Relaxed structures from a DFT study of Nb on Mo's site in free-standing monolayer MoS2 (2H) under 2% biaxial tension

They can include metastable forms and reference structures, such as a clean host or a free molecule. Learned potentials proposed many of the starting structures, and made any amorphous part.

A slab (Mo35NbS72, charge +2, net moment 1 μB), relaxed in r2SCAN+rVV10:
108
Lattice="19.4144 0 0 -9.7072 16.8134 0 0 0 19" pbc="T T F"
S 0 1.93 7.967
S 3.238 1.868 7.973
S 6.474 1.867 7.968
S 9.708 1.869 7.969
S 12.942 1.867 7.968
S 16.179 1.869 7.974
S -1.623 4.702 7.966
S 1.624 4.7 7.967
S 4.854 4.672 7.968
S 8.09 4.67 7.97
S 11.326 4.67 7.969
S 14.561 4.673 7.968
S -3.237 7.481 7.966
S 0.001 7.487 7.965
S 3.238 7.481 7.965
S 6.473 7.472 7.969
S 9.708 7.473 7.969
S 12.943 7.472 7.969
S -4.846 10.269 7.966
S -1.615 10.276 7.967
S 1.617 10.276 7.967
S 4.848 10.27 7.965
S 8.088 10.274 7.968
S 11.327 10.274 7.968
S -6.447 13.057 7.968
S -3.223 13.07 7.966
S 0.001 13.075 7.967
S 3.224 13.07 7.965
S 6.449 13.058 7.967
S 9.709 13.076 7.973
S -8.034 15.848 7.964
S 8.036 15.85 7.967
S -4.824 15.869 7.968
S -1.609 15.877 7.966
S 1.611 15.877 7.966
S 4.824 15.869 7.966
Mo 9.708 0.001 9.501
Mo -1.624 2.842 9.499
Mo 1.625 2.837 9.499
Mo 4.854 2.803 9.5
Mo 8.091 2.802 9.501
Mo 11.326 2.803 9.501
Mo 14.561 2.803 9.5
Mo -3.241 5.619 9.5
Mo 0 5.626 9.5
Mo 3.242 5.619 9.5
Mo 6.473 5.605 9.501
Mo 9.707 5.605 9.501
Mo 12.943 5.604 9.501
Mo -4.854 8.407 9.501
Mo -1.618 8.412 9.501
Mo 1.62 8.412 9.501
Mo 4.854 8.407 9.5
Mo 8.09 8.406 9.5
Mo 11.326 8.406 9.501
Mo -6.461 11.197 9.5
Mo -3.23 11.206 9.501
Mo 0 11.209 9.501
Mo 3.232 11.205 9.501
Mo 6.462 11.197 9.5
Mo 9.707 11.209 9.5
Mo -8.062 13.986 9.5
Mo -4.835 14.001 9.5
Mo -1.612 14.009 9.501
Mo 1.614 14.009 9.501
Mo 4.836 14.001 9.5
Mo 8.063 13.988 9.499
Nb -9.702 16.811 9.499
Mo -6.436 16.803 9.5
Mo -3.219 16.811 9.501
Mo 3.221 16.811 9.5
Mo 6.435 16.8 9.5
S 0 1.929 11.032
S 3.237 1.868 11.027
S 6.473 1.867 11.033
S 9.708 1.87 11.033
S 12.942 1.867 11.033
S 16.179 1.868 11.026
S -1.623 4.702 11.034
S 1.624 4.7 11.032
S 4.854 4.672 11.033
S 8.09 4.67 11.032
S 11.326 4.67 11.032
S 14.562 4.672 11.033
S -3.237 7.481 11.035
S 0.001 7.486 11.036
S 3.238 7.48 11.035
S 6.473 7.472 11.032
S 9.708 7.473 11.032
S 12.943 7.472 11.033
S -4.847 10.269 11.035
S -1.615 10.275 11.035
S 1.617 10.276 11.035
S 4.848 10.27 11.035
S 8.088 10.274 11.032
S 11.327 10.274 11.032
S -6.448 13.058 11.033
S -3.224 13.071 11.036
S 0.001 13.075 11.035
S 3.225 13.07 11.036
S 6.449 13.058 11.033
S 9.709 13.076 11.027
S -8.035 15.848 11.035
S 8.037 15.85 11.032
S -4.825 15.869 11.033
S -1.609 15.877 11.035
S 1.611 15.877 11.036
S 4.824 15.869 11.034

A slab (Mo35NbS72, charge +1), relaxed in r2SCAN+rVV10:
108
Lattice="19.4144 0 0 -9.7072 16.8134 0 0 0 19" pbc="T T F"
S 0.001 1.922 7.962
S 3.24 1.87 7.975
S 6.478 1.869 7.968
S 9.708 1.868 7.965
S 12.939 1.869 7.967
S 16.177 1.87 7.975
S -1.623 4.697 7.97
S 1.625 4.697 7.97
S 4.857 4.675 7.968
S 8.092 4.671 7.966
S 11.325 4.671 7.966
S 14.559 4.675 7.968
S -3.235 7.483 7.964
S 0.001 7.487 7.964
S 3.238 7.483 7.964
S 6.473 7.473 7.965
S 9.708 7.471 7.966
S 12.944 7.473 7.965
S -4.844 10.269 7.964
S -1.614 10.277 7.963
S 1.616 10.277 7.963
S 4.847 10.269 7.964
S 8.088 10.271 7.968
S 11.329 10.27 7.968
S -6.45 13.059 7.97
S -3.222 13.07 7.964
S 0.001 13.074 7.963
S 3.224 13.07 7.963
S 6.453 13.059 7.969
S 9.708 13.073 7.974
S -8.042 15.853 7.962
S -4.826 15.871 7.97
S -1.608 15.875 7.964
S 1.61 15.875 7.964
S 4.828 15.871 7.969
S 8.045 15.853 7.961
Nb 0.001 0 9.5
Mo -1.624 2.834 9.5
Mo 1.626 2.833 9.5
Mo 4.856 2.803 9.5
Mo 8.093 2.803 9.5
Mo 11.324 2.803 9.5
Mo 14.561 2.803 9.5
Mo -3.24 5.62 9.5
Mo 0.001 5.625 9.5
Mo 3.243 5.621 9.5
Mo 6.475 5.606 9.5
Mo 9.708 5.605 9.5
Mo 12.942 5.606 9.5
Mo -4.85 8.408 9.5
Mo -1.616 8.415 9.5
Mo 1.619 8.415 9.5
Mo 4.853 8.408 9.5
Mo 8.09 8.404 9.5
Mo 11.327 8.404 9.5
Mo -6.459 11.196 9.5
Mo -3.228 11.205 9.5
Mo 0.001 11.209 9.5
Mo 3.23 11.206 9.5
Mo 6.462 11.196 9.5
Mo 9.708 11.207 9.5
Mo -8.065 13.989 9.5
Mo -4.835 14.001 9.5
Mo -1.61 14.007 9.5
Mo 1.612 14.007 9.5
Mo 4.837 14.001 9.5
Mo 8.067 13.99 9.5
Mo -6.44 16.804 9.5
Mo -3.218 16.81 9.5
Mo 0.001 16.811 9.5
Mo 3.22 16.811 9.5
Mo 6.442 16.804 9.499
S 0.001 1.921 11.039
S 3.24 1.87 11.026
S 6.478 1.868 11.032
S 9.709 1.868 11.034
S 12.939 1.869 11.032
S 16.177 1.87 11.025
S -1.623 4.697 11.031
S 1.625 4.697 11.031
S 4.858 4.675 11.033
S 8.092 4.671 11.034
S 11.325 4.671 11.034
S 14.559 4.674 11.032
S -3.235 7.483 11.036
S 0.001 7.487 11.036
S 3.238 7.483 11.036
S 6.473 7.473 11.035
S 9.708 7.471 11.034
S 12.944 7.473 11.035
S -4.844 10.269 11.036
S -1.614 10.277 11.037
S 1.616 10.277 11.037
S 4.847 10.27 11.036
S 8.088 10.271 11.032
S 11.329 10.271 11.032
S -6.45 13.059 11.03
S -3.222 13.07 11.036
S 0.001 13.074 11.037
S 3.224 13.07 11.036
S 6.452 13.059 11.03
S 9.708 13.073 11.026
S -8.042 15.853 11.038
S -4.826 15.871 11.031
S -1.608 15.875 11.036
S 1.61 15.875 11.036
S 4.829 15.871 11.03
S 8.044 15.853 11.038

A slab (Mo35NbS72, charge +1, net moment 2 μB), relaxed in r2SCAN+rVV10:
108
Lattice="19.4144 0 0 -9.7072 16.8134 0 0 0 19" pbc="T T F"
S -0.001 1.928 7.963
S 3.236 1.867 7.971
S 6.472 1.866 7.967
S 9.707 1.869 7.968
S 12.942 1.867 7.967
S 16.178 1.868 7.972
S -1.623 4.699 7.964
S 1.622 4.697 7.965
S 4.852 4.671 7.967
S 8.088 4.669 7.969
S 11.325 4.67 7.968
S 14.561 4.671 7.967
S -3.237 7.479 7.965
S 0 7.484 7.965
S 3.236 7.479 7.965
S 6.471 7.472 7.969
S 9.707 7.473 7.969
S 12.942 7.472 7.968
S -4.848 10.27 7.965
S -1.616 10.275 7.966
S 1.616 10.275 7.966
S 4.848 10.27 7.965
S 8.087 10.275 7.967
S 11.326 10.275 7.967
S -6.45 13.059 7.965
S -3.226 13.071 7.965
S 0 13.075 7.966
S 3.226 13.071 7.965
S 6.45 13.06 7.965
S 9.708 13.077 7.971
S -8.036 15.848 7.96
S 8.037 15.85 7.963
S -4.827 15.869 7.965
S -1.611 15.876 7.965
S 1.611 15.877 7.965
S 4.826 15.869 7.964
Mo 9.707 0.001 9.501
Mo -1.626 2.839 9.5
Mo 1.625 2.835 9.5
Mo 4.853 2.802 9.501
Mo 8.089 2.802 9.501
Mo 11.326 2.802 9.501
Mo 14.56 2.803 9.501
Mo -3.24 5.617 9.501
Mo -0.001 5.623 9.5
Mo 3.239 5.617 9.501
Mo 6.472 5.604 9.501
Mo 9.706 5.605 9.501
Mo 12.943 5.603 9.501
Mo -4.855 8.406 9.501
Mo -1.618 8.41 9.501
Mo 1.619 8.411 9.501
Mo 4.853 8.407 9.501
Mo 8.089 8.406 9.501
Mo 11.325 8.407 9.501
Mo -6.462 11.198 9.501
Mo -3.231 11.206 9.501
Mo 0 11.209 9.501
Mo 3.232 11.205 9.501
Mo 6.462 11.199 9.501
Mo 9.707 11.208 9.5
Mo -8.064 13.986 9.5
Mo -4.838 14.002 9.501
Mo -1.613 14.008 9.501
Mo 1.614 14.009 9.501
Mo 4.837 14.002 9.501
Mo 8.065 13.988 9.5
Nb -9.703 16.81 9.5
Mo -6.438 16.804 9.5
Mo -3.222 16.81 9.501
Mo 3.222 16.81 9.501
Mo 6.436 16.802 9.5
S -0.001 1.928 11.037
S 3.236 1.867 11.03
S 6.471 1.866 11.034
S 9.707 1.869 11.034
S 12.942 1.867 11.035
S 16.179 1.868 11.029
S -1.623 4.699 11.037
S 1.622 4.696 11.036
S 4.852 4.671 11.034
S 8.088 4.67 11.033
S 11.326 4.67 11.033
S 14.562 4.671 11.035
S -3.237 7.479 11.037
S 0 7.483 11.037
S 3.236 7.479 11.037
S 6.471 7.472 11.033
S 9.707 7.473 11.033
S 12.942 7.472 11.034
S -4.848 10.27 11.036
S -1.616 10.275 11.036
S 1.616 10.275 11.036
S 4.848 10.27 11.037
S 8.088 10.275 11.034
S 11.326 10.275 11.034
S -6.45 13.059 11.036
S -3.226 13.071 11.037
S 0 13.075 11.036
S 3.226 13.071 11.037
S 6.451 13.06 11.036
S 9.708 13.077 11.03
S -8.036 15.848 11.04
S -4.828 15.869 11.036
S -1.611 15.876 11.037
S 1.611 15.877 11.037
S 4.827 15.869 11.037
S 8.037 15.85 11.037

A slab (Mo35NbS72, net moment 1 μB), relaxed in r2SCAN+rVV10:
108
Lattice="19.4144 0 0 -9.7072 16.8134 0 0 0 19" pbc="T T F"
S 0 1.921 7.956
S 3.24 1.87 7.971
S 6.477 1.867 7.966
S 9.709 1.868 7.967
S 12.94 1.867 7.969
S 16.176 1.869 7.974
S -1.623 4.695 7.967
S 1.624 4.696 7.965
S 4.857 4.674 7.965
S 8.092 4.671 7.965
S 11.326 4.67 7.967
S 14.56 4.674 7.968
S -3.236 7.482 7.964
S 0.001 7.486 7.963
S 3.237 7.482 7.963
S 6.473 7.473 7.965
S 9.708 7.472 7.966
S 12.944 7.472 7.966
S -4.845 10.27 7.964
S -1.614 10.277 7.964
S 1.616 10.277 7.964
S 4.847 10.271 7.965
S 8.088 10.272 7.968
S 11.328 10.271 7.968
S -6.452 13.06 7.968
S -3.223 13.071 7.965
S 0.001 13.074 7.965
S 3.225 13.071 7.966
S 6.453 13.06 7.969
S 9.708 13.073 7.973
S -8.043 15.852 7.957
S -4.828 15.871 7.967
S -1.609 15.875 7.965
S 1.611 15.875 7.966
S 4.83 15.871 7.969
S 8.043 15.852 7.958
Nb 0.001 0 9.499
Mo -1.625 2.832 9.5
Mo 1.626 2.832 9.498
Mo 4.857 2.803 9.499
Mo 8.092 2.803 9.501
Mo 11.324 2.803 9.503
Mo 14.56 2.803 9.502
Mo -3.239 5.619 9.501
Mo 0.001 5.624 9.5
Mo 3.241 5.619 9.499
Mo 6.474 5.606 9.5
Mo 9.708 5.604 9.502
Mo 12.943 5.606 9.502
Mo -4.851 8.408 9.502
Mo -1.617 8.414 9.501
Mo 1.618 8.414 9.501
Mo 4.853 8.408 9.501
Mo 8.09 8.405 9.501
Mo 11.327 8.405 9.502
Mo -6.46 11.198 9.502
Mo -3.229 11.206 9.502
Mo 0.001 11.209 9.503
Mo 3.23 11.206 9.503
Mo 6.462 11.198 9.502
Mo 9.708 11.206 9.501
Mo -8.067 13.99 9.5
Mo -4.837 14.002 9.501
Mo -1.611 14.007 9.503
Mo 1.613 14.007 9.504
Mo 4.838 14.001 9.503
Mo 8.068 13.989 9.501
Mo -6.441 16.805 9.499
Mo -3.22 16.81 9.501
Mo 0.001 16.811 9.503
Mo 3.222 16.81 9.503
Mo 6.443 16.805 9.502
S 0.001 1.921 11.042
S 3.239 1.87 11.027
S 6.475 1.868 11.034
S 9.707 1.868 11.038
S 12.94 1.868 11.037
S 16.178 1.87 11.029
S -1.622 4.695 11.034
S 1.624 4.695 11.032
S 4.856 4.674 11.034
S 8.09 4.671 11.037
S 11.325 4.671 11.038
S 14.561 4.674 11.036
S -3.235 7.481 11.039
S 0.001 7.485 11.038
S 3.237 7.481 11.038
S 6.472 7.472 11.037
S 9.708 7.472 11.037
S 12.944 7.473 11.038
S -4.846 10.27 11.039
S -1.614 10.276 11.04
S 1.616 10.276 11.04
S 4.847 10.269 11.039
S 8.088 10.271 11.036
S 11.328 10.272 11.036
S -6.452 13.061 11.035
S -3.225 13.071 11.039
S 0 13.074 11.041
S 3.226 13.07 11.041
S 6.454 13.06 11.036
S 9.708 13.074 11.029
S -8.043 15.853 11.042
S -4.83 15.872 11.034
S -1.61 15.876 11.04
S 1.611 15.875 11.041
S 4.831 15.872 11.036
S 8.045 15.853 11.044

A slab (Mo35NbS72, charge +1), relaxed in HSE06:
108
Lattice="19.28 0 0 -9.64 16.697 0 0 0 19" pbc="T T F"
S -0.001 1.918 7.973
S 3.219 1.858 7.981
S 6.435 1.856 7.974
S 9.64 1.856 7.973
S 12.846 1.856 7.975
S 16.061 1.858 7.983
S 4.825 4.644 7.974
S 8.036 4.639 7.972
S 11.245 4.639 7.973
S 14.455 4.644 7.975
S -1.615 4.673 7.977
S 1.615 4.673 7.976
S -3.215 7.433 7.97
S 0 7.44 7.97
S 3.215 7.433 7.97
S 6.428 7.42 7.972
S 9.64 7.418 7.972
S 12.852 7.42 7.973
S -4.81 10.196 7.97
S -1.603 10.206 7.97
S 1.603 10.206 7.97
S 4.81 10.196 7.971
S 8.031 10.196 7.974
S 11.25 10.196 7.974
S -6.401 12.962 7.977
S -3.197 12.977 7.97
S 0 12.982 7.97
S 3.197 12.977 7.971
S 6.401 12.962 7.977
S 9.64 12.98 7.982
S -7.979 15.738 7.972
S 7.979 15.738 7.973
S -4.786 15.759 7.976
S -1.595 15.765 7.97
S 1.595 15.765 7.971
S 4.786 15.759 7.977
Nb 0.001 0 9.497
Mo -1.615 2.822 9.498
Mo 1.615 2.821 9.497
Mo 4.823 2.784 9.498
Mo 8.037 2.785 9.5
Mo 11.243 2.784 9.5
Mo 14.458 2.784 9.499
Mo -3.222 5.585 9.499
Mo 0 5.591 9.498
Mo 3.222 5.585 9.499
Mo 6.43 5.567 9.5
Mo 9.64 5.566 9.5
Mo 12.85 5.568 9.5
Mo -4.818 8.349 9.5
Mo 4.819 8.349 9.5
Mo 8.033 8.345 9.5
Mo 11.247 8.344 9.5
Mo -1.606 8.358 9.5
Mo 1.607 8.357 9.5
Mo -6.414 11.115 9.499
Mo -3.205 11.127 9.5
Mo 0 11.131 9.5
Mo 3.205 11.127 9.5
Mo 6.414 11.114 9.5
Mo 9.64 11.128 9.499
Mo -8.005 13.887 9.498
Mo -4.798 13.901 9.499
Mo -1.599 13.91 9.5
Mo 1.599 13.909 9.5
Mo 4.798 13.901 9.499
Mo 8.005 13.888 9.498
Mo -6.389 16.686 9.497
Mo -3.193 16.694 9.499
Mo 0 16.695 9.5
Mo 3.193 16.695 9.5
Mo 6.389 16.684 9.498
S 0 1.917 11.022
S 3.218 1.858 11.014
S 6.433 1.856 11.024
S 9.64 1.856 11.028
S 12.847 1.856 11.025
S 16.063 1.858 11.014
S 4.824 4.643 11.024
S 8.035 4.639 11.028
S 11.245 4.639 11.028
S 14.456 4.643 11.025
S -1.614 4.672 11.02
S 1.615 4.671 11.02
S -3.215 7.432 11.029
S 0 7.438 11.029
S 3.215 7.432 11.029
S 6.428 7.42 11.027
S 9.64 7.419 11.028
S 12.853 7.42 11.028
S -4.811 10.196 11.029
S -1.603 10.205 11.03
S 1.603 10.205 11.03
S 4.811 10.196 11.029
S 8.031 10.197 11.025
S 11.25 10.197 11.024
S -6.401 12.963 11.02
S -3.198 12.978 11.029
S 0 12.983 11.03
S 3.198 12.977 11.03
S 6.402 12.963 11.021
S 9.64 12.981 11.015
S -7.98 15.739 11.022
S 7.98 15.739 11.022
S -4.788 15.759 11.02
S -1.596 15.765 11.029
S 1.596 15.765 11.029
S 4.787 15.759 11.021

A slab (Mo35NbS72, net moment 1 μB), relaxed in HSE06:
108
Lattice="19.28 0 0 -9.64 16.697 0 0 0 19" pbc="T T F"
S -0.001 1.917 7.969
S 3.217 1.857 7.98
S 6.432 1.855 7.973
S 9.64 1.856 7.973
S 12.848 1.855 7.975
S 16.063 1.857 7.981
S 4.823 4.642 7.973
S 8.035 4.639 7.972
S 11.246 4.638 7.973
S 14.457 4.642 7.974
S -1.613 4.668 7.975
S 1.613 4.668 7.974
S -3.215 7.431 7.971
S 0 7.436 7.97
S 3.215 7.431 7.97
S 6.427 7.42 7.973
S 9.64 7.419 7.973
S 12.853 7.42 7.973
S -4.812 10.198 7.97
S -1.604 10.205 7.97
S 1.604 10.205 7.971
S 4.812 10.198 7.971
S 8.031 10.199 7.974
S 11.249 10.199 7.974
S -6.404 12.966 7.974
S -3.201 12.979 7.97
S 0 12.983 7.971
S 3.201 12.979 7.971
S 6.404 12.966 7.975
S 9.64 12.982 7.98
S -7.98 15.738 7.968
S 7.98 15.739 7.97
S -4.791 15.76 7.974
S -1.598 15.765 7.97
S 1.598 15.765 7.971
S 4.79 15.76 7.975
Nb 0.001 -0.001 9.5
Mo -1.616 2.819 9.501
Mo 1.616 2.818 9.5
Mo 4.823 2.784 9.5
Mo 8.035 2.784 9.501
Mo 11.244 2.784 9.501
Mo 14.457 2.784 9.501
Mo -3.219 5.582 9.501
Mo 0 5.588 9.5
Mo 3.219 5.582 9.5
Mo 6.429 5.567 9.5
Mo 9.64 5.566 9.501
Mo 12.851 5.567 9.501
Mo -4.819 8.349 9.501
Mo 4.819 8.349 9.501
Mo 8.033 8.346 9.501
Mo 11.247 8.346 9.501
Mo -1.607 8.356 9.501
Mo 1.607 8.356 9.501
Mo -6.415 11.118 9.5
Mo -3.207 11.128 9.501
Mo 0 11.131 9.501
Mo 3.207 11.127 9.501
Mo 6.415 11.118 9.501
Mo 9.64 11.128 9.501
Mo -8.008 13.888 9.5
Mo -4.801 13.903 9.5
Mo -1.6 13.91 9.501
Mo 1.6 13.91 9.501
Mo 4.801 13.903 9.501
Mo 8.007 13.889 9.501
Mo -6.391 16.688 9.5
Mo -3.196 16.694 9.5
Mo 0 16.695 9.501
Mo 3.196 16.694 9.502
Mo 6.391 16.686 9.501
S 0 1.916 11.031
S 3.217 1.857 11.02
S 6.431 1.855 11.027
S 9.64 1.856 11.029
S 12.848 1.855 11.028
S 16.064 1.857 11.02
S 4.822 4.642 11.027
S 8.034 4.639 11.029
S 11.245 4.639 11.029
S 14.457 4.642 11.028
S -1.613 4.668 11.027
S 1.613 4.667 11.026
S -3.215 7.431 11.031
S 0 7.435 11.031
S 3.215 7.43 11.031
S 6.427 7.42 11.029
S 9.64 7.42 11.029
S 12.853 7.421 11.029
S -4.812 10.198 11.031
S -1.604 10.205 11.031
S 1.604 10.205 11.031
S 4.812 10.197 11.031
S 8.031 10.199 11.028
S 11.249 10.199 11.027
S -6.404 12.966 11.026
S -3.201 12.979 11.031
S 0 12.983 11.031
S 3.201 12.979 11.032
S 6.405 12.966 11.027
S 9.64 12.982 11.02
S -7.98 15.739 11.031
S 7.981 15.739 11.031
S -4.791 15.76 11.026
S -1.598 15.766 11.031
S 1.597 15.765 11.031
S 4.791 15.76 11.027

A slab (Mo35NbS72, charge -1), relaxed in r2SCAN+rVV10:
108
Lattice="19.4144 0 0 -9.7072 16.8134 0 0 0 19" pbc="T T F"
S 0.001 1.912 7.947
S -8.05 15.856 7.946
S 8.053 15.857 7.945
S 3.237 1.868 7.971
S 6.472 1.866 7.967
S 9.707 1.867 7.964
S 12.942 1.867 7.963
S 16.179 1.869 7.967
S -1.62 4.685 7.964
S 1.621 4.684 7.966
S 4.852 4.671 7.968
S 8.088 4.67 7.966
S 11.325 4.67 7.965
S 14.562 4.672 7.965
S -3.235 7.478 7.963
S 0 7.478 7.964
S 3.234 7.477 7.965
S 6.47 7.472 7.966
S 9.707 7.473 7.966
S 12.944 7.474 7.965
S -4.848 10.273 7.963
S -1.616 10.275 7.963
S 1.616 10.275 7.962
S 4.848 10.272 7.962
S 8.087 10.274 7.965
S 11.327 10.275 7.966
S -6.46 13.067 7.964
S -3.231 13.073 7.963
S 0 13.074 7.961
S 3.23 13.073 7.961
S 6.461 13.067 7.961
S 9.708 13.076 7.967
S -4.84 15.875 7.964
S -1.614 15.875 7.963
S 1.613 15.875 7.96
S 4.841 15.874 7.96
Nb 0.001 0 9.5
Mo -1.625 2.823 9.5
Mo 1.626 2.822 9.503
Mo 4.855 2.802 9.503
Mo 8.09 2.801 9.501
Mo 11.325 2.801 9.499
Mo 14.56 2.803 9.498
Mo -3.236 5.615 9.5
Mo 0 5.615 9.502
Mo 3.236 5.614 9.503
Mo 6.471 5.605 9.502
Mo 9.707 5.604 9.501
Mo 12.943 5.605 9.5
Mo -4.851 8.408 9.5
Mo -1.617 8.411 9.501
Mo 1.617 8.411 9.501
Mo 4.851 8.408 9.501
Mo 8.088 8.406 9.501
Mo 11.326 8.406 9.5
Mo -6.463 11.203 9.501
Mo -3.231 11.207 9.5
Mo 0 11.208 9.499
Mo 3.232 11.207 9.499
Mo 6.462 11.203 9.499
Mo 9.707 11.208 9.5
Mo -8.076 13.993 9.5
Mo -4.844 14.005 9.501
Mo -1.614 14.008 9.499
Mo 1.614 14.008 9.497
Mo 4.844 14.006 9.497
Mo 8.076 13.993 9.499
Mo -6.449 16.809 9.502
Mo -3.226 16.808 9.501
Mo 0 16.81 9.499
Mo 3.227 16.808 9.497
Mo 6.45 16.809 9.497
S 3.236 1.867 11.034
S 6.473 1.866 11.036
S 9.708 1.866 11.035
S 12.943 1.865 11.032
S 16.178 1.867 11.03
S -1.621 4.684 11.037
S 1.62 4.684 11.039
S 4.853 4.672 11.037
S 8.09 4.67 11.036
S 11.326 4.669 11.035
S 14.562 4.671 11.034
S -3.235 7.478 11.037
S 0 7.479 11.038
S 3.234 7.478 11.039
S 6.47 7.473 11.036
S 9.707 7.473 11.036
S 12.944 7.473 11.035
S -4.848 10.272 11.038
S -1.615 10.276 11.037
S 1.616 10.276 11.037
S 4.848 10.274 11.037
S 8.087 10.275 11.034
S 11.327 10.275 11.035
S -6.461 13.067 11.037
S -3.229 13.073 11.037
S 0.001 13.075 11.036
S 3.231 13.074 11.034
S 6.46 13.068 11.034
S 9.707 13.077 11.032
S -4.839 15.874 11.038
S -1.612 15.875 11.037
S 1.614 15.875 11.034
S 4.84 15.874 11.034
S -0.001 1.911 11.055
S -8.051 15.856 11.055
S 8.052 15.857 11.053

A slab (Mo35NbS72, charge -1), relaxed in HSE06:
108
Lattice="19.28 0 0 -9.64 16.697 0 0 0 19" pbc="T T F"
S 0.001 1.901 7.954
S 3.215 1.856 7.979
S 6.428 1.854 7.975
S 9.64 1.854 7.973
S 12.852 1.854 7.972
S 16.066 1.856 7.976
S 4.819 4.64 7.976
S 8.033 4.638 7.974
S 11.247 4.638 7.973
S 14.461 4.641 7.973
S -1.609 4.653 7.972
S 1.61 4.652 7.973
S -3.212 7.427 7.972
S 0 7.427 7.972
S 3.212 7.425 7.973
S 6.426 7.421 7.974
S 9.64 7.421 7.974
S 12.854 7.422 7.973
S -4.815 10.202 7.972
S -1.605 10.204 7.971
S 1.605 10.204 7.971
S 4.815 10.201 7.971
S 8.032 10.203 7.974
S 11.249 10.203 7.974
S -6.416 12.976 7.972
S -3.208 12.983 7.972
S -0.001 12.984 7.97
S 3.208 12.983 7.97
S 6.416 12.976 7.97
S 9.641 12.985 7.976
S -7.993 15.746 7.954
S 7.995 15.746 7.952
S -4.806 15.765 7.973
S -1.603 15.766 7.971
S 1.602 15.766 7.969
S 4.806 15.765 7.969
Nb 0 0 9.5
Mo -1.616 2.804 9.5
Mo 1.616 2.804 9.502
Mo 4.822 2.784 9.502
Mo 8.035 2.782 9.501
Mo 11.246 2.782 9.499
Mo 14.458 2.784 9.499
Mo -3.214 5.576 9.5
Mo 0 5.577 9.501
Mo 3.214 5.576 9.502
Mo 6.427 5.566 9.502
Mo 9.64 5.566 9.501
Mo 12.854 5.567 9.5
Mo -4.817 8.35 9.5
Mo 4.817 8.35 9.501
Mo 8.032 8.348 9.501
Mo 11.248 8.348 9.501
Mo -1.606 8.353 9.501
Mo 1.606 8.353 9.501
Mo -6.418 11.125 9.501
Mo -3.209 11.129 9.5
Mo 0 11.131 9.5
Mo 3.209 11.129 9.499
Mo 6.418 11.125 9.499
Mo 9.64 11.129 9.5
Mo -8.02 13.895 9.501
Mo -4.81 13.909 9.501
Mo -1.603 13.911 9.5
Mo 1.603 13.911 9.498
Mo 4.81 13.909 9.498
Mo 8.02 13.895 9.499
Mo -6.403 16.694 9.502
Mo -3.204 16.692 9.501
Mo 0 16.694 9.499
Mo 3.204 16.692 9.498
Mo 6.403 16.694 9.498
S -0.001 1.9 11.048
S 3.215 1.855 11.026
S 6.429 1.853 11.028
S 9.641 1.853 11.027
S 12.852 1.853 11.025
S 16.065 1.855 11.022
S 4.82 4.64 11.029
S 8.034 4.638 11.028
S 11.247 4.637 11.027
S 14.461 4.64 11.026
S -1.61 4.652 11.029
S 1.61 4.652 11.031
S -3.212 7.426 11.029
S 0 7.427 11.03
S 3.212 7.427 11.03
S 6.426 7.422 11.028
S 9.64 7.421 11.028
S 12.855 7.421 11.027
S -4.814 10.201 11.029
S -1.604 10.205 11.029
S 1.605 10.205 11.029
S 4.815 10.202 11.029
S 8.031 10.204 11.026
S 11.249 10.203 11.027
S -6.416 12.976 11.03
S -3.207 12.983 11.029
S 0.001 12.984 11.028
S 3.208 12.984 11.027
S 6.416 12.977 11.027
S 9.639 12.985 11.023
S -7.994 15.746 11.048
S 7.993 15.746 11.045
S -4.806 15.765 11.03
S -1.601 15.765 11.029
S 1.603 15.765 11.027
S 4.806 15.765 11.026
